Relaxed crystal structures

TlAgMg2F6 (Fm-3m), relaxed in r2SCAN:
{"group": "Fm-3m", "cell": {"a": 7.997}, "sites": [["Tl", "4a", 0, 0, 0], ["Ag", "4b", 0.5, 0.5, 0.5], ["Mg", "8c", 0.25, 0.25, 0.25], ["F", "24d", 0, 0.25, 0.25]]}

NaTlMg2F6 (P4/mmm), relaxed in r2SCAN:
{"group": "P4/mmm", "cell": {"a": 3.984, "c": 7.974}, "sites": [["Tl", "1a", 0, 0, 0], ["Na", "1b", 0, 0, 0.5], ["Mg", "2h", 0.5, 0.5, 0.2576], ["F", "1c", 0.5, 0.5, 0], ["F", "1d", 0.5, 0.5, 0.5], ["F", "4i", 0, 0.5, 0.2658]]}

TlGa2ClF6 (Pc), relaxed in r2SCAN:
{"group": "Pc", "cell": {"a": 10.996, "b": 5.253, "c": 5.273, "beta": 89.09}, "sites": [["Tl", "2a", 0, 0.7368, 0], ["Ga", "2a", 0.2792, 0.2476, -0.0048], ["Ga", "2a", 0.6171, 0.2503, 0.0015], ["Cl", "2a", 0.8254, 0.226, 0.0052], ["F", "2a", 0.1118, 0.2024, -0.0072], ["F", "2a", 0.4461, 0.3033, 0.0017], ["F", "2a", 0.2577, 0.4505, 0.2951], ["F", "2a", 0.2975, 0.9477, 0.1934], ["F", "2a", 0.6241, 0.5524, 0.1996], ["F", "2a", 0.5968, 0.0472, 0.2988]]}

TlAl2ClF6 (P4bm), relaxed in r2SCAN:
{"group": "P4bm", "cell": {"a": 5.102, "c": 10.993}, "sites": [["Tl", "2b", 0.5, 0, 0], ["Al", "2a", 0, 0, 0.2861], ["Al", "2a", 0, 0, 0.6129], ["Cl", "2a", 0, 0, 0.8244], ["F", "2a", 0, 0, 0.1253], ["F", "2a", 0, 0, 0.4501], ["F", "4c", 0.2169, 0.7169, 0.2883], ["F", "4c", 0.2734, 0.7734, 0.6124]]}

TlGa2ClF6 (Cm), relaxed in r2SCAN:
{"group": "Cm", "cell": {"a": 7.465, "b": 7.439, "c": 11.012, "beta": 90.69}, "sites": [["Tl", "2a", 0.991, 0, 0], ["Tl", "2a", 0.5042, 0, -0.0038], ["Ga", "4b", 0.2497, 0.2486, 0.2761], ["Ga", "4b", 0.2464, 0.2502, 0.6153], ["Cl", "4b", 0.2445, 0.2376, 0.8233], ["F", "4b", 0.2511, 0.2242, 0.1084], ["F", "4b", 0.2462, 0.2784, 0.4437], ["F", "2a", 0.3024, 0, 0.2961], ["F", "2a", 0.6994, 0, 0.2536], ["F", "4b", 0.4994, 0.3023, 0.2738], ["F", "2a", 0.1994, 0, 0.5944], ["F", "2a", 0.7984, 0, 0.6231], ["F", "4b", 0.4962, 0.2006, 0.6082]]}
